Relaxed surfaces of FeIr7 (Fm-3m)

Miller indices refer to the conventional cell with roughly a = 7.6 Å. A slab's termination, or an adsorbate's site, needn't be the most stable one. Unless it was free, the lattice is the bulk crystal's, which may come from another functional.

A (111) slab (4 Fe and 28 Ir atoms), relaxed in RPBE with the first 16 atoms held:
32
Lattice="5.4733 0 0 0 9.4633 0 0 0 21.0175" pbc="T T F"
Ir 1.347 2.36 5.969
Ir 4.126 2.36 5.969
Ir 0 4.682 5.969
Ir 2.737 4.713 5.963
Ir 1.389 7.092 5.969
Ir 4.084 7.092 5.969
Ir 0 9.445 5.963
Ir 2.737 9.413 5.969
Ir 1.368 0.766 8.142
Ir 4.105 0.766 8.142
Fe 0 3.132 8.142
Ir 2.737 3.132 8.142
Ir 1.368 5.498 8.142
Ir 4.105 5.498 8.142
Ir 0 7.864 8.142
Fe 2.737 7.864 8.142
Ir 0 1.539 10.359
Ir 2.737 1.549 10.358
Ir 1.373 3.917 10.352
Ir 4.101 3.917 10.352
Ir 0 6.281 10.358
Ir 2.737 6.27 10.359
Ir 1.364 8.648 10.352
Ir 4.109 8.648 10.352
Fe 2.737 4.677 12.542
Fe 0 9.408 12.542
Ir 1.375 2.329 12.553
Ir 4.099 2.329 12.553
Ir 0 4.704 12.558
Ir 1.362 7.06 12.553
Ir 4.111 7.06 12.553
Ir 2.737 9.436 12.558

A (111) slab (4 Fe and 28 Ir atoms), relaxed in RPBE with the first 16 atoms held:
32
Lattice="5.4733 0 0 0 9.4633 0 0 0 21.0175" pbc="T T F"
Ir 1.375 2.329 5.948
Ir 4.098 2.329 5.948
Ir 0 4.707 5.944
Ir 1.361 7.061 5.948
Ir 4.112 7.061 5.948
Ir 2.737 9.439 5.944
Fe 2.737 4.678 5.963
Fe 0 9.41 5.963
Ir 0 1.549 8.142
Ir 2.737 1.549 8.142
Ir 1.368 3.915 8.142
Ir 4.105 3.915 8.142
Ir 0 6.281 8.142
Ir 2.737 6.281 8.142
Ir 1.368 8.647 8.142
Ir 4.105 8.647 8.142
Ir 1.369 0.768 10.35
Ir 4.105 0.768 10.35
Ir 2.737 3.132 10.349
Ir 1.368 5.499 10.35
Ir 4.105 5.499 10.35
Ir 0 7.863 10.349
Fe 0 3.143 10.387
Fe 2.737 7.875 10.387
Ir 1.35 2.361 12.534
Ir 4.123 2.361 12.534
Ir 0 4.687 12.535
Ir 2.737 4.715 12.536
Ir 1.387 7.092 12.534
Ir 4.087 7.092 12.534
Ir 0 9.446 12.536
Ir 2.737 9.419 12.535

A (111) slab with H added as an adsorbate (8 Fe, 1 H and 56 Ir atoms, net moment 0.1 μB), relaxed in RPBE with the first 32 atoms held:
65
Lattice="5.4733 9.4633 0 -5.4733 9.4633 0 0 0 21.0175" pbc="T T F"
Ir -1.347 2.36 5.969
Ir 1.347 2.36 5.969
Ir 0 4.682 5.969
Ir -4.084 7.092 5.969
Ir -1.389 7.092 5.969
Ir 1.389 7.092 5.969
Ir 4.084 7.092 5.969
Ir -2.737 9.413 5.969
Ir 0 9.445 5.963
Ir 2.737 9.413 5.969
Ir -1.347 11.824 5.969
Ir 1.347 11.824 5.969
Ir 0 14.145 5.969
Ir -2.737 14.176 5.963
Ir 2.737 14.176 5.963
Ir 0 18.908 5.963
Fe 0 3.132 8.142
Ir -1.368 5.498 8.142
Ir 1.368 5.498 8.142
Fe -2.737 7.864 8.142
Ir 0 7.864 8.142
Fe 2.737 7.864 8.142
Ir -4.105 10.229 8.142
Ir -1.368 10.229 8.142
Ir 1.368 10.229 8.142
Ir 4.105 10.229 8.142
Ir -2.737 12.595 8.142
Fe 0 12.595 8.142
Ir 2.737 12.595 8.142
Ir -1.368 14.961 8.142
Ir 1.368 14.961 8.142
Ir 0 17.327 8.142
Ir -1.374 3.917 10.349
Ir 1.372 3.916 10.347
Ir 1.363 8.648 10.349
Ir 4.11 8.648 10.349
Ir -1.372 13.379 10.347
Ir 1.374 13.38 10.349
Ir 0 1.538 10.355
Ir -2.737 6.273 10.36
Ir -0.005 6.282 10.362
Ir 2.737 6.271 10.355
Ir -4.107 8.647 10.354
Ir -1.366 8.647 10.354
Ir -2.737 11.005 10.36
Ir 0 11.001 10.355
Ir 2.737 11.011 10.359
Ir 0.005 15.745 10.362
Ir 1.37 7.059 12.549
Fe 0.011 9.411 12.536
Ir -4.103 11.796 12.549
Ir -1.371 11.796 12.549
Fe -2.737 14.136 12.53
Fe 2.737 14.128 12.535
Ir -1.37 16.522 12.549
Fe -0.011 18.874 12.536
Ir 0.004 4.696 12.553
Ir -1.329 7.039 12.578
Ir 2.737 9.436 12.555
Ir -2.737 9.472 12.581
Ir 1.371 11.789 12.55
Ir 4.102 11.789 12.55
Ir -0.004 14.159 12.553
Ir 1.329 16.502 12.578
H -2.737 7.864 13.589

A (111) slab with H added as an adsorbate (8 Fe, 1 H and 56 Ir atoms), relaxed in RPBE with the first 32 atoms held:
65
Lattice="5.4733 9.4633 0 -5.4733 9.4633 0 0 0 21.0175" pbc="T T F"
Ir 0 4.707 5.944
Ir -1.361 7.061 5.948
Ir 1.361 7.061 5.948
Ir -2.737 9.439 5.944
Ir 2.737 9.439 5.944
Ir -4.098 11.792 5.948
Ir -1.375 11.792 5.948
Ir 1.375 11.792 5.948
Ir 4.098 11.792 5.948
Ir 0 14.17 5.944
Ir -1.361 16.524 5.948
Ir 1.361 16.524 5.948
Fe 0 9.41 5.963
Fe -2.737 14.141 5.963
Fe 2.737 14.141 5.963
Fe 0 18.873 5.963
Ir 0 1.549 8.142
Ir -1.368 3.915 8.142
Ir 1.368 3.915 8.142
Ir -2.737 6.281 8.142
Ir 0 6.281 8.142
Ir 2.737 6.281 8.142
Ir -4.105 8.647 8.142
Ir -1.368 8.647 8.142
Ir 1.368 8.647 8.142
Ir 4.105 8.647 8.142
Ir -2.737 11.012 8.142
Ir 0 11.012 8.142
Ir 2.737 11.012 8.142
Ir -1.368 13.378 8.142
Ir 1.368 13.378 8.142
Ir 0 15.744 8.142
Ir 1.369 10.23 10.345
Ir 4.104 10.23 10.345
Ir 2.737 12.595 10.345
Fe 0.005 3.149 10.382
Ir -1.359 5.496 10.352
Ir 1.377 5.494 10.356
Fe -2.737 7.878 10.38
Ir 0.007 7.857 10.351
Fe 2.737 7.873 10.383
Ir -4.103 10.24 10.351
Ir -1.37 10.24 10.351
Ir -2.737 12.605 10.357
Fe -0.005 12.612 10.382
Ir -1.377 14.957 10.356
Ir 1.359 14.959 10.352
Ir -0.007 17.32 10.351
Ir -1.346 2.359 12.53
Ir 1.335 2.354 12.531
Ir -0.011 4.68 12.532
Ir -4.079 7.093 12.53
Ir -1.394 7.093 12.53
Ir 1.39 7.104 12.53
Ir 4.083 7.104 12.53
Ir -2.737 9.414 12.532
Ir -0.001 9.447 12.541
Ir 2.737 9.418 12.531
Ir -1.335 11.817 12.531
Ir 1.346 11.823 12.53
Ir 0.011 14.144 12.532
Ir 2.737 14.18 12.54
Ir 0.001 18.91 12.541
Ir -2.737 14.177 12.625
H -2.737 14.192 14.226

A (111) slab with H added as an adsorbate (8 Fe, 1 H and 56 Ir atoms), relaxed in RPBE with the first 32 atoms held:
65
Lattice="5.4733 9.4633 0 -5.4733 9.4633 0 0 0 21.0175" pbc="T T F"
Ir -1.347 2.36 5.969
Ir 1.347 2.36 5.969
Ir 0 4.682 5.969
Ir -4.084 7.092 5.969
Ir -1.389 7.092 5.969
Ir 1.389 7.092 5.969
Ir 4.084 7.092 5.969
Ir -2.737 9.413 5.969
Ir 0 9.445 5.963
Ir 2.737 9.413 5.969
Ir -1.347 11.824 5.969
Ir 1.347 11.824 5.969
Ir 0 14.145 5.969
Ir -2.737 14.176 5.963
Ir 2.737 14.176 5.963
Ir 0 18.908 5.963
Fe 0 3.132 8.142
Ir -1.368 5.498 8.142
Ir 1.368 5.498 8.142
Fe -2.737 7.864 8.142
Ir 0 7.864 8.142
Fe 2.737 7.864 8.142
Ir -4.105 10.229 8.142
Ir -1.368 10.229 8.142
Ir 1.368 10.229 8.142
Ir 4.105 10.229 8.142
Ir -2.737 12.595 8.142
Fe 0 12.595 8.142
Ir 2.737 12.595 8.142
Ir -1.368 14.961 8.142
Ir 1.368 14.961 8.142
Ir 0 17.327 8.142
Ir -4.11 8.647 10.347
Ir 4.11 8.647 10.347
Ir -1.373 13.378 10.347
Ir 1.373 13.378 10.347
Ir 0 1.536 10.352
Ir -1.37 3.918 10.351
Ir 1.37 3.918 10.351
Ir -2.733 6.27 10.358
Ir 0 6.279 10.364
Ir 2.733 6.27 10.358
Ir -1.363 8.644 10.352
Ir 1.363 8.644 10.352
Ir -2.736 11.011 10.359
Ir 0 11.002 10.353
Ir 2.736 11.011 10.359
Ir 0 15.742 10.359
Fe 0 9.423 12.532
Ir -4.102 11.782 12.549
Ir 4.102 11.782 12.549
Fe -2.725 14.129 12.528
Fe 2.725 14.129 12.528
Ir -1.358 16.524 12.549
Ir 1.358 16.524 12.549
Fe 0 18.868 12.534
Ir 0 4.669 12.585
Ir -1.385 7.075 12.58
Ir 1.385 7.075 12.58
Ir -2.742 9.437 12.553
Ir 2.742 9.437 12.553
Ir -1.373 11.791 12.551
Ir 1.373 11.791 12.551
Ir 0 14.166 12.556
H 0 6.261 13.609

A (111) slab with CO added as an adsorbate (1 C, 8 Fe, 56 Ir and 1 O atoms, net moment 0.6 μB), relaxed in RPBE with the first 32 atoms held:
66
Lattice="5.4733 9.4633 0 -5.4733 9.4633 0 0 0 21.0175" pbc="T T F"
Ir -1.347 2.36 5.969
Ir 1.347 2.36 5.969
Ir 0 4.682 5.969
Ir -4.084 7.092 5.969
Ir -1.389 7.092 5.969
Ir 1.389 7.092 5.969
Ir 4.084 7.092 5.969
Ir -2.737 9.413 5.969
Ir 0 9.445 5.963
Ir 2.737 9.413 5.969
Ir -1.347 11.824 5.969
Ir 1.347 11.824 5.969
Ir 0 14.145 5.969
Ir -2.737 14.176 5.963
Ir 2.737 14.176 5.963
Ir 0 18.908 5.963
Fe 0 3.132 8.142
Ir -1.368 5.498 8.142
Ir 1.368 5.498 8.142
Fe -2.737 7.864 8.142
Ir 0 7.864 8.142
Fe 2.737 7.864 8.142
Ir -4.105 10.229 8.142
Ir -1.368 10.229 8.142
Ir 1.368 10.229 8.142
Ir 4.105 10.229 8.142
Ir -2.737 12.595 8.142
Fe 0 12.595 8.142
Ir 2.737 12.595 8.142
Ir -1.368 14.961 8.142
Ir 1.368 14.961 8.142
Ir 0 17.327 8.142
Ir 1.372 3.912 10.345
Ir -2.737 6.272 10.348
Ir 2.737 6.272 10.346
Ir -4.114 8.646 10.35
Ir -1.36 8.646 10.35
Ir -1.372 13.375 10.345
Ir -0.008 1.533 10.36
Ir -1.376 3.909 10.351
Ir 0.005 6.287 10.359
Ir 1.373 8.651 10.369
Ir 4.1 8.651 10.369
Ir -2.737 11.012 10.358
Ir 0.008 10.997 10.36
Ir 2.737 11 10.371
Ir 1.376 13.372 10.351
Ir -0.005 15.75 10.359
Ir -1.368 2.375 12.547
Ir -0.005 4.706 12.548
Ir 1.367 7.018 12.544
Ir -1.372 7.059 12.549
Fe -0.017 9.402 12.522
Ir 1.368 11.838 12.547
Fe -2.737 14.129 12.533
Ir 0.005 14.169 12.548
Fe 2.737 14.15 12.531
Ir -1.367 16.482 12.544
Ir 1.372 16.523 12.549
Fe 0.017 18.865 12.522
Ir -2.737 9.441 12.555
Ir -4.095 11.79 12.552
Ir -1.379 11.79 12.552
Ir 2.737 9.439 12.774
C 2.737 9.444 14.626
O 2.737 9.445 15.789
